Relaxed structures: amorphous Si oxynitride with 10% N

A learned potential made each cell by melting and quenching, and set its density. DFT then relaxed only the atoms.

A cell of the glass (N6O47Si28), relaxed in r2SCAN:
81
Lattice="10.509 0 0 0 10.509 0 0 0 10.509" pbc="T T T"
O 3.35 1.035 0.116
O 6.244 1.54 0.167
Si 0.825 9.828 0.156
Si 9.511 4.362 0.312
O 2.637 6.804 0.348
N 2.279 9.353 1.035
O 8.312 3.565 1.09
O 10.21 9.419 1.222
O 10.176 5.482 1.272
O 6.256 7.97 1.296
Si 3.252 0.166 1.451
Si 5.604 1.558 1.643
Si 2.589 7.766 1.645
O 4.834 0.113 1.881
O 4.468 2.699 2.104
O 3.941 7.949 2.529
O 2.544 1.033 2.627
Si 8.03 3.067 2.622
Si 0.019 6.29 2.62
O 1.461 7.043 2.558
N 6.969 1.646 2.735
O 9.478 7.512 2.839
Si 5.561 7.979 2.751
Si 9.868 9.088 2.764
O 8.619 10.054 3.011
Si 3.217 2.411 3.161
O 9.532 2.794 3.198
O 7.296 4.288 3.402
Si 7.268 0.159 3.544
O 5.9 6.58 3.498
N 1.841 3.292 3.831
O 10.46 5.221 3.833
N 6.138 9.306 3.761
O 0.44 9.448 3.946
Si 0.157 3.623 4.042
Si 6.737 5.486 4.337
O 3.922 2.387 4.664
O 8.009 6.222 5.022
O 7.429 0.284 5.241
Si 2.555 2.933 5.39
O 5.781 4.924 5.523
Si 0.015 9.515 5.528
Si 6.252 9.473 5.454
O 10.308 3.19 5.587
O 9.272 8.504 5.613
O 10.044 0.502 5.917
O 1.812 1.681 6.111
Si 8.227 7.398 6.097
O 5.389 0.003 6.326
O 6.609 2.624 6.281
O 6.783 8.188 6.255
Si 0.224 1.862 6.44
O 2.582 4.128 6.477
O 1.146 9.034 6.578
Si 6.684 1.068 6.73
Si 6.043 4.036 6.862
O 8.74 6.771 7.478
O 4.732 3.686 7.721
O 6.956 4.915 7.871
O 10.443 2.102 8.006
Si 3.167 3.939 8.003
N 7.424 0.772 8.146
Si 1.75 9.053 8.077
O 2.677 7.758 8.271
O 2.583 10.41 8.309
O 4.853 1.127 8.582
Si 7.945 5.952 8.628
N 2.442 2.605 8.816
O 3.036 5.289 8.846
Si 3.333 1.144 9.025
Si 6.258 0.602 9.296
O 0.639 9.001 9.277
Si 0.81 2.267 9.364
Si 3.302 6.774 9.387
O 8.947 5.071 9.505
O 7.321 7.095 9.58
O 4.828 7.204 9.619
O 6.064 9.544 9.775
Si 6.124 7.994 10.18
O 0.748 0.895 10.265
O 0.2 3.396 10.331

A cell of the glass (N4O48Si27), relaxed in r2SCAN:
79
Lattice="10.4199 0 0 0 10.4199 0 0 0 10.4199" pbc="T T T"
O 4.13 0.457 0.021
Si 1.556 3.664 0.112
O 1.58 10.192 0.058
O 4.903 8.465 0.222
Si 9.239 4.491 0.336
Si 4.137 5.237 0.712
O 9.558 6.046 0.689
Si 8.879 7.541 0.65
Si 4.74 9.826 1.142
O 1.729 7.88 1.334
Si 7.817 2.171 1.487
O 8.972 3.324 1.477
O 1.015 4.05 1.646
O 4.802 4.025 1.564
O 3.808 6.371 1.798
O 6.221 9.877 1.837
O 8.404 0.695 1.872
N 8.627 8.21 2.222
O 3.694 10.074 2.42
Si 2.577 7.099 2.497
Si 7.734 9.729 2.477
O 6.727 2.638 2.584
Si 5.544 3.679 2.959
Si 0.615 4.843 3.049
O 9.603 5.65 3.204
O 1.7 5.999 3.247
Si 9.011 7.153 3.581
O 3.179 8.006 3.698
O 6.086 4.985 3.755
Si 2.929 9.606 3.802
O 1.295 9.72 3.938
O 4.546 2.909 3.995
O 7.749 9.761 4.103
O 0.786 3.787 4.249
O 7.611 6.967 4.358
O 10.087 7.789 4.599
O 5.775 0.742 4.751
Si 6.587 5.913 4.99
Si 0.524 8.999 5.204
O 3.361 10.287 5.226
Si 5.196 2.139 5.269
O 9.575 2.103 5.413
Si 6.879 10.197 5.4
Si 0.563 2.909 5.561
O 1.716 1.8 5.793
O 6.466 2.95 5.796
O 5.348 6.615 5.77
O 10.016 10.013 6.003
O 7.401 5.199 6.211
O 6.137 9.007 6.157
Si 2.928 0.936 6.42
O 1.507 8.48 6.384
O 7.755 0.547 6.537
Si 9.326 0.927 6.522
O 4.18 1.955 6.509
O 0.437 3.772 6.946
Si 5.332 7.816 6.868
Si 7.039 3.839 6.988
O 3.833 8.177 7.264
Si 2.43 8.829 7.672
O 10.042 1.46 7.911
N 2.645 0.151 7.965
N 8.298 3.307 7.988
Si 9.974 3.115 8.16
O 5.971 3.772 8.284
O 6.037 7.507 8.286
O 1.875 8.11 9.024
Si 7.184 3.388 9.313
Si 2.667 0.699 9.696
N 0.038 3.819 9.678
Si 5.885 7.379 9.889
O 2.184 2.231 10.023
O 7.742 4.661 10.139
O 5.218 5.921 10.155
O 2.813 4.702 10.344
O 9.993 8.438 10.292
O 7.134 2.164 10.391
O 7.421 7.546 10.382
Si 1.18 8.626 10.408

A cell of the glass (N6O47Si28), relaxed in r2SCAN:
81
Lattice="10.509 0 0 0 10.509 0 0 0 10.509" pbc="T T T"
Si 5.397 2.702 0.069
Si 5.828 6.831 0.08
O 6.781 8.106 0.339
Si 8.098 9.05 0.269
N 1.78 7.707 0.681
O 9.477 8.319 0.728
Si 0.117 7.171 0.825
O 2.006 10.406 1.016
Si 0.848 1.043 1.121
O 5.865 5.793 1.289
O 7.776 10.3 1.252
O 1.452 2.487 1.569
O 4.97 2.785 1.601
Si 2.394 8.993 1.743
O 3.989 8.701 1.934
O 10.327 0.596 2.318
O 0.046 6.606 2.356
Si 7.406 0.066 2.819
Si 6.018 5.618 2.927
Si 1.613 3.087 3.073
O 1.534 4.68 3.138
O 5.887 10.03 3.096
Si 4.593 3.22 3.176
Si 5.03 8.632 3.215
N 8.04 1.658 3.288
O 4.585 4.838 3.285
O 5.886 7.25 3.33
O 1.818 9.176 3.282
N 7.255 4.625 3.432
O 3.109 2.656 3.553
Si 9.737 1.346 3.663
Si 0.827 6.019 3.674
O 8.247 9.507 3.731
O 0.334 2.525 3.933
Si 7.294 3.089 4.051
O 5.699 2.559 4.178
O 1.969 6.945 4.386
O 4.071 8.662 4.534
Si 2.463 8.474 4.633
O 10.314 5.684 4.898
O 9.706 8.124 5.223
Si 8.878 9.523 5.218
N 9.594 0.592 5.272
N 8.188 3.075 5.728
Si 9.469 6.663 5.875
O 8.002 5.898 6.017
O 2.1 9.075 6.116
Si 9.094 1.749 6.489
O 7.932 9.281 6.526
Si 7.884 4.434 6.699
O 3.423 4.272 7.379
O 9.917 6.815 7.441
O 4.865 1.94 7.493
O 10.326 2.177 7.482
O 8.084 1.091 7.587
O 6.29 4.168 7.599
Si 2.273 9.447 7.706
Si 4.733 3.487 7.893
O 0.752 4.764 7.945
Si 7.633 10.087 7.898
O 1.144 0.051 8.086
O 6.053 10.081 8.125
O 3.592 10.252 8.181
N 8.606 4.602 8.302
Si 4.893 0.612 8.468
Si 2.185 4.308 8.501
Si 10.017 5.614 8.535
O 2.29 8.037 8.54
Si 0.78 1.55 8.641
O 1.957 2.706 8.871
Si 7.141 4.523 9.143
O 8.335 9.505 9.231
O 6.554 5.978 9.403
O 4.57 3.652 9.512
O 2.514 5.522 9.561
Si 2.749 7.13 9.838
O 5.157 1.197 9.982
O 0.191 1.27 10.15
O 10.243 6.131 10.075
O 4.35 7.289 10.091
O 6.902 3.322 10.204

A cell of the glass (N6O47Si28), relaxed in r2SCAN:
81
Lattice="10.509 0 0 0 10.509 0 0 0 10.509" pbc="T T T"
O 8.988 0.373 0.102
Si 0.11 0.452 0.104
Si 1.374 8.227 0.36
Si 10.296 5.637 0.454
O 4.76 0.055 0.609
O 4.986 2.668 0.742
O 6.531 4.753 0.688
O 0.171 7.189 0.686
O 0.855 9.688 0.746
O 1.089 4.732 0.771
O 2.665 1.403 1.073
O 8.077 2.636 1.203
O 2.677 7.828 1.23
Si 4.257 1.389 1.366
O 9.046 5.149 1.352
Si 8.867 1.262 1.472
N 0.088 1.525 1.519
O 3.641 5.309 1.469
Si 7.762 4.183 1.569
Si 2.184 4.678 1.956
Si 3.341 6.749 2.249
Si 1.595 1.734 2.264
O 8.209 0.268 2.554
O 2.043 3.253 2.662
O 4.654 7.432 2.901
O 4.53 1.274 2.958
O 7.307 4.119 3.097
N 2.072 5.907 3.15
O 2.029 0.857 3.589
O 6.533 9.244 3.933
Si 7.834 10.255 4.029
Si 3.57 0.612 4.11
Si 5.106 8.461 4.11
O 3.898 9.535 4.186
Si 7.111 4.632 4.591
Si 1.614 5.503 4.737
O 8.061 5.945 4.738
O 5.535 4.971 4.799
O 9.084 9.51 4.776
O 7.684 1.109 4.868
O 0.252 6.391 4.95
O 1.103 3.967 5.166
O 5.073 7.476 5.41
O 3.932 1.211 5.558
O 7.69 3.551 5.633
O 2.997 5.786 5.578
Si 4.611 5.949 5.725
Si 9.316 6.272 5.686
Si 8.129 2.075 6.114
Si 9.317 9.16 6.354
Si 0.757 3.063 6.503
O 8.993 7.612 6.494
N 9.819 1.979 6.635
O 5.65 9.667 6.808
N 1.737 1.705 6.885
O 9.446 5.181 6.869
O 2.905 8.605 6.98
Si 3.424 1.635 7.065
N 0.337 9.563 7.063
O 7.027 1.604 7.211
O 3.971 3.144 7.283
O 4.993 5.57 7.252
O 8.248 9.903 7.3
Si 0.419 0.782 7.466
O 0.929 6.796 7.548
Si 6.816 0.054 7.603
Si 4.206 9.364 7.577
Si 1.438 8.339 7.71
O 1.011 4.103 7.759
Si 0.117 5.431 7.956
Si 4.778 4.238 8.134
N 3.902 0.464 8.237
O 6.094 3.585 8.882
O 0.534 0.826 9.105
O 4.602 8.778 9.064
O 6.471 0.081 9.182
O 1.709 8.398 9.298
O 9.949 5.481 9.401
O 4.121 4.629 9.595
Si 4.921 10.316 9.554
Si 5.419 3.941 10.36

A cell of the glass (N4O48Si27), relaxed in r2SCAN:
79
Lattice="10.4199 0 0 0 10.4199 0 0 0 10.4199" pbc="T T T"
O 0.808 7.582 0.079
O 6.084 2.353 0.215
Si 5.162 8.295 0.472
Si 3.51 5.687 0.846
Si 10.093 6.651 0.816
Si 6.132 3.832 0.873
N 4.475 4.207 0.942
O 4.144 7.13 0.946
O 1.969 3.141 0.991
O 0.104 5.104 0.983
Si 8.908 0.667 1.369
O 9.265 9.532 1.466
Si 1.284 4.375 1.818
O 5.61 9.188 1.754
O 10.196 1.499 1.897
O 7.145 3.619 2.133
O 2.408 5.536 2.054
O 7.619 0.997 2.315
O 9.697 7.197 2.304
Si 9.27 8.668 2.832
Si 7.51 2.39 3.131
O 0.679 3.708 3.143
Si 6.143 8.702 3.221
Si 0.051 2.232 3.336
O 5.805 7.108 3.267
O 7.764 8.78 3.453
O 8.958 2.501 3.888
O 10.399 9.257 3.851
O 6.329 2.356 4.225
N 1.161 1.327 4.322
O 5.289 9.445 4.389
O 6.628 4.898 4.486
Si 5.731 6.223 4.6
O 2.837 3.595 4.808
O 2.589 9.378 4.779
Si 1.076 10.041 4.754
O 3.85 1.155 4.902
O 4.19 5.844 4.927
Si 2.521 2.049 5.149
Si 6.415 3.538 5.334
Si 4.035 10.006 5.27
Si 3.698 4.567 5.79
O 6.371 7.068 5.799
O 7.779 3.241 6.161
O 5.062 3.74 6.223
O 0.651 9.937 6.298
O 6.704 0.927 6.54
O 2.308 1.987 6.748
O 2.838 5.058 7.048
N 4.407 9.815 6.997
Si 7.896 1.921 7.072
O 9.185 0.955 7.216
Si 6.298 7.364 7.361
O 6.891 8.86 7.527
Si 6.031 10.234 7.492
Si 10.417 10.416 7.68
O 4.738 7.31 7.876
O 7.188 6.308 8.188
O 0.829 6.368 8.21
Si 3.888 8.67 8.225
Si 1.849 2.228 8.258
O 1.079 3.665 8.359
Si 1.865 5.116 8.357
O 2.311 8.45 8.359
O 7.56 2.548 8.514
O 10.201 8.997 8.478
O 0.938 0.943 8.624
Si 0.89 7.861 8.887
O 6.175 0.386 9
O 3.175 2.358 9.237
Si 7.056 1.551 9.664
O 4.39 9.107 9.722
N 2.803 5.112 9.783
Si 7.357 6.344 9.798
O 8.87 6.654 10.199
O 8.438 0.99 10.296
O 6.493 7.595 10.338
Si 3.194 3.501 10.388
O 6.869 4.953 10.405

A cell of the glass (N6O47Si28), relaxed in r2SCAN:
81
Lattice="10.509 0 0 0 10.509 0 0 0 10.509" pbc="T T T"
O 7.367 10.41 0.027
O 0.44 5.165 0.197
O 4.399 7.537 0.795
O 9.988 9.895 0.76
Si 1.417 4.058 0.855
Si 3.286 8.75 0.888
Si 0.114 8.433 1.031
O 0.636 2.67 1.208
Si 5.642 6.538 1.234
Si 8.501 10.42 1.194
O 1.728 8.347 1.26
O 7.087 7.234 1.53
O 8.895 1.4 1.685
O 3.803 9.865 1.966
O 9.816 7.728 2.246
Si 10.31 1.86 2.343
O 1.841 4.572 2.348
O 7.952 9.473 2.423
Si 8.217 7.855 2.532
O 5.086 6.024 2.722
O 0.69 0.673 3.014
Si 4.079 9.878 3.575
O 9.895 2.703 3.676
Si 1.573 5.235 3.821
O 7.32 1.879 3.925
O 2.662 6.446 3.853
O 8.131 7.018 3.924
O 4.48 8.348 3.904
O 0.005 5.672 4.033
Si 4.259 6.743 3.963
O 5.25 0.351 4.112
O 8.106 4.396 4.135
O 2.779 10.394 4.365
Si 1.197 0.183 4.478
Si 8.484 2.855 4.465
Si 8.944 5.738 4.522
O 0.532 9.235 4.816
Si 6.46 0.977 4.969
O 1.971 4.259 5.083
O 4.737 6.348 5.479
O 7.404 10.306 5.57
N 0.899 1.192 5.847
O 8.814 5.76 6.127
O 6.084 2.028 6.202
N 8.667 2.409 6.174
O 9.096 8.346 6.241
Si 0.194 8.53 6.235
O 6.347 8.158 6.421
O 1.15 7.218 6.488
Si 7.677 9.055 6.565
Si 10.296 2.231 6.742
Si 1.771 4.172 6.7
Si 5.134 7.183 6.836
N 0.082 3.908 7.013
Si 7.271 2.541 7.249
Si 1.292 0.442 7.403
Si 9.107 4.833 7.415
O 0.633 9.472 7.474
O 2.566 2.966 7.57
N 2.686 5.32 7.613
N 3.736 8.016 7.557
Si 2.307 6.978 7.663
O 2.856 0.187 7.773
N 7.497 4.134 7.992
O 5.744 6.224 7.982
O 7.816 9.53 8.105
O 0.207 1.439 8.151
O 7.182 1.524 8.505
Si 3.815 9.547 8.45
O 9.606 5.837 8.569
Si 3.22 4.017 8.679
O 5.341 10.093 8.661
O 4.84 3.896 8.795
Si 6.103 4.944 8.889
Si 6.892 0.007 8.985
O 1.556 7.039 9.099
Si 0.178 6.348 9.632
O 3.196 9.391 9.931
O 2.594 3.874 10.211
O 10.002 7.611 10.304
O 6.008 5.5 10.482
